Relaxed structures: amorphous SiO2/HfO2 with an oxide layer of 50% Nb and 50% Pa

Each slab has the added oxide between SiO2 below and HfO2 above. Learned potentials melted, quenched and relaxed it. DFT then relaxed only its middle, for up to 12 steps.

A slab (Hf24Nb4O116Pa4Si24), relaxed in r2SCAN:
172
Lattice="10.5 0 0 0 10.5 0 0 0 30" pbc="T T F"
O 0.204 5.249 5.342
O 2.096 7.242 5.475
O 9.776 2.42 5.596
O 7.091 1.838 5.742
O 10 7.893 5.697
O 7.37 8.236 5.68
O 4.869 7.239 5.811
O 8.949 10.359 5.806
Si 0.604 6.722 5.962
Si 8.625 1.405 6.228
Si 10.411 3.842 6.179
O 4.255 3.054 6.347
Si 3.409 7.758 6.32
Si 8.78 8.806 6.279
O 3.461 9.398 6.344
Si 6.324 7.329 6.533
Si 5.748 2.313 6.63
O 7.015 5.874 6.722
O 1.421 3.504 6.761
O 9.135 4.276 7.091
O 5.224 0.851 7.151
O 2.651 1.291 7.338
Si 2.862 2.906 7.268
Si 3.783 0.12 7.375
O 6.499 3.457 7.502
Si 7.624 4.631 7.546
O 0.657 6.54 7.58
O 3.221 7.095 7.798
O 8.755 1.414 7.872
O 8.639 8.682 7.927
O 6.136 8.044 7.996
Si 1.826 6.92 8.621
O 3.176 3.6 8.727
O 3.758 9.966 8.836
Si 7.291 8.768 8.886
O 7.843 4.937 9.109
O 7.026 10.352 9.134
Si 8.177 1.036 9.351
O 1.813 8.262 9.491
O 1.687 5.645 9.558
Si 2.287 4.228 9.949
O 7.55 7.545 10.037
Si 2.868 9.382 10.029
O 7.619 2.361 10.102
Si 8.175 6.009 10.327
O 9.289 0.419 10.366
O 1.151 3.246 10.573
O 5.583 3.831 10.707
O 9.703 6.308 10.819
O 1.82 10.36 10.799
Si 7.078 3.419 11.218
O 3.184 4.693 11.193
O 3.96 8.99 11.174
O 7.75 4.896 11.502
Si 4.562 4.291 11.845
Si 9.333 0.706 11.985
O 9.733 2.293 12.139
Si 0.593 3.174 12.114
O 1.209 8.102 12.207
Si 1.391 9.744 12.253
O 6.875 2.612 12.628
Nb 10.427 6.761 12.577
O 8.022 0.131 12.701
O 4.253 2.946 12.727
O 0.044 10.422 12.726
O 0.417 4.638 12.794
O 5.037 5.472 12.794
Si 4.044 9.355 12.778
O 9.108 7.853 13.003
O 1.687 2.386 13.088
O 5.262 10.37 13.134
O 2.641 10.058 13.23
O 6.502 7.54 13.374
O 4 7.911 13.503
Si 5.133 6.78 13.725
Si 3.079 2.702 13.853
Nb 5.86 1.64 13.961
Pa 7.59 9.112 14.298
O 0.262 6.469 14.535
O 8.935 3.922 14.715
O 2.829 4.04 14.736
O 4.005 1.734 14.781
O 6.854 0.731 15.085
O 4.874 6.258 15.25
O 6.208 3.287 15.294
Pa 0.599 4.358 15.37
O 8.305 7.418 15.547
O 9.164 9.828 15.559
O 5.961 8.709 15.819
O 0.41 2.314 15.91
Nb 7.984 3.977 16.262
Pa 4.537 4.074 16.509
Pa 10.024 7.505 16.507
O 9.45 5.256 16.724
O 1.495 5.689 16.7
Hf 10.027 0.714 16.792
Nb 4.9 7.574 16.82
O 8.339 2.191 16.882
O 6.685 5.31 16.932
O 3.394 8.552 16.956
O 0.665 9.382 16.979
O 3.054 2.934 17.313
O 4.043 5.768 17.62
O 5.656 3.258 18.316
O 8.719 0.236 18.438
O 6.034 7.648 18.389
O 8.551 7.593 18.443
O 0.715 0.923 18.485
O 0.554 7.314 18.465
O 6.157 0.401 18.584
O 8.201 4.022 18.637
Hf 2.073 9.07 18.556
O 0.715 3.879 18.673
Hf 7.418 2.06 18.8
Hf 2.086 5.81 18.751
Hf 7.29 5.887 18.86
O 3.219 0.096 19.075
Hf 2.16 2.366 19.082
Hf 7.29 9.227 19.062
O 2.907 7.496 19.35
O 3.081 4.337 19.66
Hf 9.896 4.01 20.13
Hf 10.052 0.446 20.165
Hf 4.846 0.468 20.169
O 8.863 2.149 20.21
Hf 4.883 3.807 20.201
Hf 9.959 7.477 20.194
O 8.803 5.803 20.278
O 3.68 2.125 20.416
O 6.108 5.438 20.383
O 0.87 9.253 20.389
O 8.797 9.21 20.45
O 6.203 2.14 20.588
O 0.828 5.753 20.56
O 6.087 9.347 20.621
O 0.848 2.177 20.681
O 4.955 0.439 22.273
O 10.206 0.44 22.272
O 4.955 3.939 22.275
O 10.205 3.938 22.27
O 4.955 7.438 22.271
O 10.204 7.444 22.271
O 2.234 0.443 22.466
O 7.484 0.436 22.472
O 2.233 3.942 22.468
O 7.482 3.935 22.468
O 2.233 7.444 22.464
O 7.483 7.44 22.47
Hf 1.119 2.192 22.755
Hf 6.368 2.186 22.758
Hf 1.119 5.693 22.752
Hf 6.369 5.687 22.757
Hf 1.116 9.193 22.753
Hf 6.368 9.188 22.758
Hf 3.702 0.44 23.858
Hf 8.956 0.438 23.86
Hf 3.705 3.941 23.86
Hf 8.956 3.937 23.855
Hf 3.703 7.441 23.855
Hf 8.955 7.441 23.858
O 5 2.188 24.232
O 10.251 2.192 24.228
O 5.001 5.692 24.231
O 10.252 5.692 24.225
O 4.993 9.188 24.225
O 10.247 9.193 24.227
O 2.558 2.192 24.284
O 7.809 2.189 24.285
O 2.559 5.693 24.279
O 7.811 5.687 24.28
O 2.552 9.192 24.282
O 7.804 9.189 24.291

A slab (Hf24Nb4O116Pa4Si24), relaxed in r2SCAN:
172
Lattice="10.5 0 0 0 10.5 0 0 0 30" pbc="T T F"
O 7.592 0.254 5.372
O 5.003 0.852 5.362
O 8.409 8.034 5.377
O 2.281 0.068 5.648
O 10.147 10.115 5.598
O 7.334 5.437 5.749
O 4.732 4.597 5.812
O 6.743 2.852 5.917
Si 8.635 9.6 5.899
Si 6.46 1.243 6.032
O 3.147 2.494 6.115
O 2.041 4.934 6.085
Si 3.574 0.929 6.16
O 9.927 5.965 6.182
Si 8.407 6.592 6.207
Si 6.264 4.363 6.367
Si 3.355 4.049 6.5
Si 0.918 10.482 6.546
Si 0.693 5.272 6.953
O 0.814 1.424 7.269
O 8.428 9.501 7.509
O 3.861 0.274 7.636
O 6.341 0.931 7.625
O 0.218 3.897 7.618
O 7.872 6.981 7.7
O 5.873 8.886 7.816
O 0.94 9.397 7.75
O 6.105 4.55 7.999
O 3.555 4.084 8.126
O 1.153 6.205 8.181
Si 7.405 8.448 8.204
Si 5.293 10.36 8.277
Si 0.314 2.493 8.359
O 9.287 2.164 8.752
Si 4.897 4.13 9.039
Si 0.686 9.547 9.334
O 1.303 2.67 9.644
Si 0.973 6.632 9.696
O 9.815 10.326 9.668
O 7.373 8.151 9.836
O 4.819 10.489 9.83
O 0.364 8.09 9.886
O 2.046 10.141 9.935
Si 8.96 1.152 9.976
O 5.463 2.939 9.985
O 4.79 5.474 9.952
O 7.367 1.128 10.253
O 2.449 6.638 10.28
O 10.459 5.74 10.596
Si 3.413 0.059 10.694
Si 3.573 5.736 10.959
Si 6.511 2.276 11.073
Si 2.063 2.873 11.083
O 3.02 1.554 11.246
O 3.001 4.225 11.231
O 9.609 1.655 11.347
Si 7.279 7.466 11.34
O 6.968 5.907 11.78
O 3.671 9.405 11.802
O 7.588 3.251 11.858
O 8.823 7.561 11.914
Si 9.886 6.339 12.003
O 6.132 8.356 12.104
O 5.588 1.577 12.216
O 4.034 6.714 12.169
O 0.992 3.18 12.263
Si 4.561 8.231 12.497
Nb 9.621 2.863 12.763
O 9.326 5.044 12.791
O 0.691 7.011 12.803
Nb 7.213 4.863 13.482
Si 5.232 2.026 13.743
O 9.999 1.505 13.94
O 3.637 2.453 13.96
O 5.959 3.466 13.959
O 4.205 8.471 14.066
O 5.942 6.011 14.243
O 8.498 3.389 14.362
Nb 1.611 7.036 14.419
O 2.873 5.649 14.458
O 5.517 0.771 14.71
O 0.867 3.556 14.938
Nb 2.671 3.778 14.902
O 8.155 5.844 15.091
O 0.331 6.191 15.39
O 1.643 8.628 15.371
Hf 4.921 9.541 15.565
O 6.612 8.549 15.769
Pa 9.819 2.35 15.972
Si 9.382 5.957 16.153
Pa 6.213 6.621 16.331
O 1.019 1.085 16.368
O 3.067 3.803 16.627
O 3.58 0.112 16.722
O 5.463 4.801 16.741
O 4.374 7.853 16.847
O 9.436 4.529 16.941
Hf 1.639 9.887 16.919
O 8.842 0.956 16.964
O 9.081 7.316 16.951
O 0.2 9.551 18.396
O 5.403 2.537 18.566
O 0.057 2.595 18.613
Pa 4.197 4.385 18.562
O 2.873 6.147 18.723
O 5.451 6.31 18.673
O 2.693 9.44 18.732
O 5.384 9.557 18.697
O 2.835 2.496 18.795
O 0.102 6.044 18.82
O 8.029 6.024 18.849
Pa 4.153 0.804 18.871
O 8.094 2.626 18.882
O 8.17 9.523 18.898
Hf 9.258 0.834 18.998
Hf 4.142 7.833 19.026
Hf 9.334 7.751 18.969
Hf 9.381 4.339 19.106
Hf 1.418 2.572 20.262
Hf 6.723 2.62 20.304
O 5.566 4.358 20.323
Hf 1.496 6.048 20.281
Hf 6.715 6.116 20.348
Hf 1.387 9.529 20.332
Hf 6.752 9.551 20.326
O 0.298 0.773 20.402
O 5.594 0.847 20.499
O 0.279 7.873 20.471
O 0.309 4.269 20.57
O 2.826 4.328 20.639
O 5.54 7.87 20.57
O 2.835 0.743 20.711
O 8.088 0.83 20.743
O 2.834 7.819 20.724
O 8.09 7.78 20.746
O 8.076 4.339 20.793
O 1.698 2.564 22.408
O 6.947 2.567 22.419
O 1.696 6.068 22.412
O 6.943 6.069 22.424
O 1.694 9.559 22.408
O 6.941 9.562 22.42
O 4.227 2.563 22.609
O 9.474 2.565 22.613
O 4.226 6.063 22.606
O 9.472 6.065 22.613
O 4.223 9.56 22.614
O 9.47 9.56 22.617
Hf 3.114 0.811 22.891
Hf 8.362 0.812 22.902
Hf 3.112 4.312 22.89
Hf 8.36 4.313 22.905
Hf 3.109 7.811 22.893
Hf 8.356 7.813 22.907
Hf 0.452 2.561 23.996
Hf 5.697 2.561 24.002
Hf 0.446 6.061 23.998
Hf 5.691 6.062 24.006
Hf 0.45 9.559 23.997
Hf 5.695 9.56 24.006
O 1.745 0.809 24.361
O 4.55 0.813 24.425
O 6.992 0.814 24.373
O 9.805 0.813 24.425
O 1.745 4.308 24.365
O 4.548 4.315 24.422
O 6.991 4.309 24.38
O 9.804 4.315 24.427
O 1.745 7.814 24.372
O 4.548 7.809 24.425
O 6.991 7.817 24.385
O 9.803 7.809 24.429

A slab (Hf24Nb4O116Pa4Si24), relaxed in r2SCAN:
172
Lattice="10.5 0 0 0 10.5 0 0 0 30" pbc="T T F"
O 1.678 7.81 5.2
O 2.26 10.498 5.433
O 1.025 2.388 5.643
O 1.518 5.007 5.698
O 9.948 6.637 5.665
O 4.038 8.484 5.852
O 7.526 5.428 5.971
Si 1.042 6.544 5.982
Si 2.509 8.99 5.958
Si 2.102 1.363 6.308
O 3.497 2.172 6.298
O 5.216 6.1 6.333
O 5.747 3.474 6.373
Si 0.705 3.779 6.418
O 9.637 4.157 6.391
O 5.687 0.768 6.458
Si 9.001 5.64 6.52
Si 6.244 4.941 6.819
Si 4.978 2.168 6.913
Si 4.938 7.596 6.861
O 6.199 8.6 7.133
O 2.074 9.091 7.511
O 1.365 6.654 7.581
Si 6.011 10.142 7.599
O 1.629 1.094 7.857
O 0.963 3.523 8.02
O 8.922 6.267 8.012
O 4.189 7.248 8.229
O 7.383 0.137 8.267
O 9.574 1.588 8.316
O 6.573 4.87 8.426
Si 1.471 7.997 8.506
O 4.911 2.234 8.556
O 4.709 10.22 8.625
Si 0.591 2.062 8.66
O 10.448 8.305 8.933
Si 8.236 1.189 9.135
O 7.481 2.588 9.17
Si 9.228 7.25 9.335
Si 4.591 1.029 9.554
Si 7.102 4.026 9.717
Si 3.887 7.125 9.791
O 2.394 7.788 9.845
O 7.82 7.995 9.855
O 0.724 2.073 10.242
O 3.246 1.128 10.434
O 3.817 5.632 10.427
O 5.139 7.873 10.485
O 8.608 0.589 10.595
O 5.83 1.053 10.58
O 8.337 4.509 10.641
O 5.841 3.931 10.682
O 9.8 6.514 10.677
Si 6.654 8.098 11.011
Si 4.582 4.58 11.4
O 0.387 4.304 11.587
Si 9.484 5.198 11.6
Si 0.529 2.708 11.701
O 3.654 3.341 11.819
Si 3.284 1.786 11.931
O 6.477 9.462 11.891
Si 5.948 0.483 12.073
O 6.995 6.956 12.109
Si 8.728 0.919 12.171
O 9.639 2.24 12.402
O 1.751 1.947 12.524
O 4.45 0.861 12.696
O 7.233 1.183 12.801
O 5.102 5.243 12.757
O 9.556 10.253 12.932
O 9.098 5.349 13.162
Si 6.011 6.454 13.293
O 4.943 7.578 13.811
O 2.208 10.434 14.16
Nb 0.38 10.441 14.333
O 6.745 6.047 14.681
O 5.14 1.657 15.114
Hf 8.569 5.031 15.144
O 7.593 3.394 15.421
O 0.175 8.926 15.351
O 0.112 1.312 15.484
O 3.836 5.218 15.542
Pa 3.64 0.347 15.844
O 10.283 3.973 15.791
Pa 4.716 7.091 15.863
O 2.671 2.408 16.046
O 3.261 8.759 16.1
Hf 6.667 1.934 16.274
O 6.236 8.555 16.264
O 7.892 0.391 16.573
Nb 0.852 2.837 16.715
O 8.71 5.986 16.89
Pa 3.92 3.968 17.233
Pa 1.021 8.678 17.345
O 2.026 0.188 17.358
O 5.16 0.375 17.361
O 1.912 6.914 17.448
O 1.888 4.252 17.53
O 5.176 5.902 17.549
Nb 7.378 9.351 17.513
O 9.032 8.55 17.623
O 5.77 2.89 17.775
O 0.491 2.163 18.448
Hf 8.793 6.506 18.788
O 6.857 7.79 18.901
O 3.423 2.233 19.042
O 0.228 7.57 19.117
O 0.431 10.072 19.167
O 6.954 10.36 19.18
O 3.665 4.899 19.304
O 10.416 5.132 19.318
Hf 5.159 0.956 19.396
O 7.201 5.245 19.397
O 3.606 7.429 19.357
O 3.45 10.273 19.434
Nb 1.785 0.938 19.518
Hf 1.806 6.263 19.556
Hf 5.389 6.35 19.622
O 8.722 2.662 20.331
O 5.457 2.565 20.61
O 8.751 7.722 20.62
Hf 10.348 3.715 20.729
O 1.647 2.426 20.781
Hf 3.553 3.575 20.802
Hf 7.194 3.804 20.814
Hf 10.444 8.896 20.811
Hf 7.15 9.005 20.781
Hf 3.583 8.804 20.852
O 1.767 7.735 21.024
O 5.427 7.795 21.07
O 1.888 4.952 21.19
O 1.758 10.348 21.242
O 5.296 10.33 21.185
O 5.263 5.024 21.26
O 8.838 10.15 21.305
O 8.839 4.951 21.402
O 0.065 3.844 22.924
O 3.563 3.842 22.921
O 7.065 3.842 22.923
O 0.065 9.098 22.909
O 3.565 9.092 22.91
O 7.062 9.095 22.911
O 0.064 1.123 23.106
O 3.564 1.119 23.105
O 7.064 1.119 23.108
O 0.065 6.369 23.105
O 3.565 6.366 23.116
O 7.065 6.367 23.114
Hf 1.813 0.004 23.392
Hf 5.313 0.003 23.391
Hf 8.814 0.006 23.391
Hf 1.814 5.252 23.405
Hf 5.314 5.253 23.406
Hf 8.815 5.252 23.407
Hf 0.065 2.585 24.504
Hf 3.564 2.585 24.501
Hf 7.064 2.585 24.503
Hf 0.065 7.84 24.491
Hf 3.565 7.841 24.497
Hf 7.066 7.841 24.497
O 1.814 1.435 24.923
O 5.313 1.436 24.921
O 8.814 1.436 24.925
O 1.815 3.878 24.877
O 5.313 3.878 24.875
O 8.813 3.878 24.879
O 1.81 6.691 24.927
O 5.315 6.691 24.929
O 8.818 6.692 24.927
O 1.813 9.131 24.863
O 5.312 9.132 24.864
O 8.811 9.131 24.86

A slab (Hf24Nb4O116Pa4Si24), relaxed in r2SCAN:
172
Lattice="10.5 0 0 0 10.5 0 0 0 30" pbc="T T F"
O 0.426 2.668 5.308
O 3.056 2.138 5.43
O 5.72 2.302 5.373
O 8.345 2.953 5.46
O 6.562 4.777 5.938
Si 6.883 3.196 6.068
Si 4.426 1.811 6.221
Si 9.728 3.36 6.168
Si 1.737 2.535 6.263
O 10.031 4.957 6.293
O 4.343 6.039 6.263
O 3.531 8.483 6.341
O 1.696 6.511 6.441
O 4.562 0.267 6.597
Si 3.181 6.99 6.843
O 1.871 3.975 7.032
Si 5.746 5.693 6.987
Si 0.891 5.282 7.133
O 1.403 1.349 7.34
O 6.633 6.939 7.475
Si 4.098 9.515 7.464
O 4.299 2.592 7.644
O 6.863 2.815 7.663
O 9.836 2.84 7.723
O 9.449 0.381 8.197
Si 0.095 1.511 8.295
O 5.412 4.876 8.349
O 5.341 8.984 8.353
Si 5.512 3.273 8.463
O 3.284 7.019 8.477
O 7.892 8.933 8.525
O 2.936 9.624 8.615
O 0.522 5.616 8.672
Si 6.588 8.017 8.679
Si 8.665 10.1 9.391
Si 2.883 8.256 9.479
O 0.658 1.426 9.785
O 5.402 2.851 10.001
O 1.432 8.134 10.084
Si 0.382 5.451 10.229
O 6.466 7.323 10.167
O 9.725 9.371 10.37
O 7.994 0.578 10.499
O 9.945 6.741 10.598
O 1.936 5.393 10.75
O 4.911 0.362 10.817
O 9.853 4.324 10.785
O 3.837 8.466 10.77
Si 0.073 8.175 10.914
Si 1.263 1.222 11.241
Si 5.271 1.873 11.267
O 4.615 5.867 11.439
O 2.392 0.067 11.6
O 1.85 2.674 11.564
Si 6.162 6.49 11.556
Si 3.9 9.856 11.608
O 7.492 5.508 11.807
Si 3.051 5.692 11.922
O 6.588 2.042 12.135
Si 8.976 4.805 12.117
O 0.072 0.96 12.314
O 4.194 2.211 12.396
O 0.209 8.225 12.532
Pa 8.374 1.318 12.634
Si 2.834 2.914 12.812
O 2.264 6.807 12.801
O 8.766 3.38 12.858
O 3.068 4.465 12.941
O 6.063 7.39 12.919
O 10.081 5.692 12.99
O 4.526 9.48 13.048
Si 0.702 6.859 13.297
O 9.167 9.964 13.823
Si 5.338 8.402 13.974
O 2.238 2.268 14.161
O 2.17 9.391 14.388
Pa 0.961 0.263 14.503
O 7.4 1.064 14.61
O 6.555 9.134 14.801
O 0.743 6.91 14.902
O 4.477 1.063 15.045
O 4.409 7.712 15.148
O 10.131 1.889 15.21
Nb 8.373 9.473 15.438
O 3.94 4.325 15.502
Nb 5.981 0.908 15.997
O 8.706 7.756 16.126
O 10.395 9.588 16.05
Pa 3.31 2.748 16.18
O 1.844 1.115 16.675
Pa 0.307 7.596 16.809
O 8.161 0.08 16.919
Nb 10.269 2.681 16.907
O 1.315 3.79 16.942
Nb 3.833 7.311 16.943
O 5.51 2.429 16.954
O 8.927 3.845 17.134
O 5.453 9.96 17.13
O 4.989 5.964 17.334
O 2.171 8.764 17.27
O 2.286 6.23 17.401
O 10.22 1.263 18.35
Hf 1.614 10.445 18.291
O 10.078 6.365 18.382
O 3.463 3.321 18.617
O 4.174 8.15 18.677
O 10.454 9.05 18.741
O 3.515 0.441 18.847
Hf 5.304 4.526 18.82
O 7.061 3.466 18.897
O 7.161 8.755 18.904
O 6.893 0.763 18.965
Hf 1.912 4.758 18.976
Hf 8.631 10.218 18.991
Hf 5.317 9.947 19.112
O 0.038 3.84 19.151
Hf 8.649 4.796 19.178
O 6.742 5.874 19.374
O 3.847 5.601 19.753
O 1.567 1.026 20.172
Hf 3.463 1.999 20.333
O 1.554 6.269 20.321
Hf -0.001 7.584 20.283
Hf 6.931 2.137 20.414
Hf 10.494 2.247 20.401
Hf 3.364 7.425 20.421
Hf 7.194 7.502 20.411
O 8.83 1.043 20.529
O 8.913 6.326 20.534
O 5.18 0.925 20.689
O 5.219 3.476 20.735
O 1.897 3.49 20.816
O 5.277 8.509 20.841
O 1.811 8.725 20.763
O 8.816 8.846 20.814
O 8.687 3.571 20.859
O 0.016 2.335 22.497
O 3.518 2.335 22.494
O 7.026 2.333 22.497
O 0.015 7.586 22.486
O 3.517 7.587 22.487
O 7.021 7.582 22.489
O 0.014 4.86 22.689
O 3.515 4.859 22.69
O 7.018 4.859 22.689
O 0.015 10.113 22.68
O 3.519 10.113 22.683
O 7.019 10.11 22.678
Hf 1.763 3.746 22.979
Hf 5.266 3.748 22.981
Hf 8.766 3.742 22.984
Hf 1.765 8.999 22.967
Hf 5.267 8.996 22.97
Hf 8.767 8.993 22.966
Hf 0.015 1.078 24.076
Hf 3.518 1.082 24.075
Hf 7.019 1.075 24.076
Hf 0.014 6.334 24.073
Hf 3.514 6.335 24.073
Hf 7.017 6.332 24.075
O 1.763 7.626 24.439
O 5.262 7.628 24.445
O 8.766 7.625 24.445
O 1.768 2.373 24.451
O 5.266 2.373 24.45
O 8.767 2.37 24.459
O 1.763 5.185 24.503
O 5.266 5.187 24.502
O 8.764 5.183 24.506
O 1.766 10.432 24.495
O 5.271 10.431 24.499
O 8.765 10.427 24.497

A slab (Hf24Nb4O116Pa4Si24), relaxed in r2SCAN:
172
Lattice="10.5 0 0 0 10.5 0 0 0 30" pbc="T T F"
O 8.34 2.939 5.272
O 9.342 5.638 5.512
O 2.795 9.296 5.703
O 0.24 7.899 5.836
O 4.373 0.968 5.861
O 0.444 3.66 5.871
Si 9.357 4.074 5.958
O 2.63 5.498 5.977
O 7.881 7.636 6.233
O 5.598 9.187 6.283
O 5.832 3.13 6.401
Si 9.432 7.019 6.38
Si 4.148 9.952 6.408
O 2.979 3.093 6.477
Si 1.805 4.212 6.602
O 5.072 6.774 6.57
Si 1.552 8.604 6.575
Si 4.413 2.364 6.709
Si 7.42 2.819 6.681
Si 6.339 7.835 6.847
Si 3.541 6.37 7.025
O 8.438 3.956 7.357
O 2.469 7.542 7.44
O 0.802 9.751 7.439
O 7.462 1.465 7.614
O 9.897 6.681 7.92
O 3.784 10.035 8.001
O 1.189 4.68 8.059
O 4.423 2.023 8.297
O 3.766 5.393 8.3
O 6.7 7.83 8.425
Si 0.62 0.262 8.678
O 9.77 1.144 8.665
O 1.883 1.278 8.679
Si 3.447 0.871 8.862
Si 0.252 5.694 8.92
Si 8.202 1.289 9.069
O 7.765 10.157 9.494
Si 4.174 5.106 9.815
Si 7.389 8.548 9.763
O 5.512 4.217 9.857
O 9.68 5.019 9.903
O 0.576 9.773 9.941
O 1.241 6.499 9.962
O 7.621 2.442 10.095
O 8.545 7.438 10.178
O 3.78 0.711 10.436
O 2.865 4.487 10.625
O 3.954 6.579 10.557
Si 6.72 3.657 10.802
Si 8.796 5.975 10.883
Si 2.415 6.049 10.996
O 6.492 8.412 11.13
O 7.534 5 11.176
Si 0.508 10.163 11.499
O 1.473 0.969 11.653
O 9.455 0.055 11.823
Si 3.079 1.043 11.862
O 6.025 3.112 12.167
O 9.559 6.285 12.277
O 1.049 8.883 12.312
O 3.464 2.471 12.518
O 2.186 6.512 12.514
Si 6.51 8.425 12.765
O 3.643 10.464 12.944
O 7.102 9.943 13.079
Si 4.794 3.095 13.236
O 4.989 8.116 13.215
Si 8.617 10.47 13.216
Pa 2.913 8.377 13.409
O 7.379 7.402 13.737
O 4.36 4.534 13.866
O 8.811 1.384 14.008
Pa 9.912 7.289 14.096
O 1.498 0.325 14.204
O 9.498 9.492 14.165
O 5.163 2.092 14.46
O 7.379 4.503 14.542
O 1.294 8.051 14.87
Nb 0.07 0.848 15.22
Hf 3.462 0.874 15.157
O 10.48 5.561 15.226
O 3.365 6.53 15.34
Si 3.895 4.974 15.39
O 3.419 9.325 15.399
Pa 7.57 2.818 15.526
Hf 7 6.397 15.715
O 8.824 7.26 15.93
O 2.904 3.953 16.103
O 1.793 1.615 16.17
O 9.617 2.326 16.219
O 5.296 5.201 16.251
Hf 2.51 7.89 16.56
O 10.225 10.247 16.581
O 7.53 0.911 16.732
O 4.487 0.87 16.764
O 8.054 5.014 16.931
O 6.176 2.937 17.14
Nb 9.898 5.7 17.071
O 6.332 7.521 17.213
O 0.811 7.178 17.306
Hf 1.876 2.914 17.737
O 0.414 4.331 17.79
Nb 9.136 0.894 17.993
Hf 5.888 1.061 18.142
O 2.557 8.776 18.346
O 0.325 1.666 18.506
Pa 5.494 4.466 18.491
O 3.474 3.82 18.626
O 8.573 2.543 18.848
O 4.315 6.402 18.788
O 9.442 6.66 18.788
O 9.733 9.692 18.941
O 5.029 9.762 18.908
O 2.909 1.175 19.01
Hf 5.738 7.892 19.081
O 7.514 0.244 19.175
Hf 0.611 8.111 19.211
O 5.446 2.527 19.511
O 6.776 5.721 19.639
Nb 3.231 10.066 19.956
O 1.55 3.142 20.146
O 1.486 6.569 20.078
Hf 10.065 2.788 20.207
O 7.252 8.157 20.354
O 1.575 9.528 20.443
Hf 3.472 2.698 20.495
Hf 8.491 6.333 20.52
Hf 3.283 6.325 20.591
Hf 8.544 9.755 20.589
O 4.267 8.067 20.844
O 9.616 1.019 21.049
O 4.267 4.565 21
O 9.503 4.612 20.958
O 9.722 8.034 20.999
O 4.161 0.881 21.117
O 3.125 2.793 22.695
O 8.376 2.792 22.685
O 3.126 6.292 22.696
O 8.377 6.292 22.685
O 3.125 9.794 22.695
O 8.376 9.793 22.685
O 0.403 2.789 22.885
O 5.651 2.788 22.89
O 0.404 6.29 22.883
O 5.651 6.287 22.888
O 0.402 9.788 22.886
O 5.651 9.788 22.89
Hf 4.538 1.039 23.182
Hf 9.79 1.039 23.17
Hf 4.538 4.538 23.181
Hf 9.79 4.539 23.169
Hf 4.539 8.038 23.18
Hf 9.79 8.038 23.169
Hf 1.873 2.788 24.278
Hf 7.127 2.787 24.272
Hf 1.872 6.288 24.277
Hf 7.127 6.287 24.271
Hf 1.873 9.787 24.278
Hf 7.127 9.787 24.272
O 8.42 1.041 24.642
O 8.42 4.54 24.64
O 8.419 8.04 24.639
O 0.726 1.038 24.698
O 3.167 1.042 24.654
O 5.98 1.037 24.703
O 0.726 4.539 24.699
O 3.167 4.538 24.653
O 5.98 4.538 24.703
O 0.726 8.037 24.7
O 3.168 8.04 24.651
O 5.979 8.037 24.703
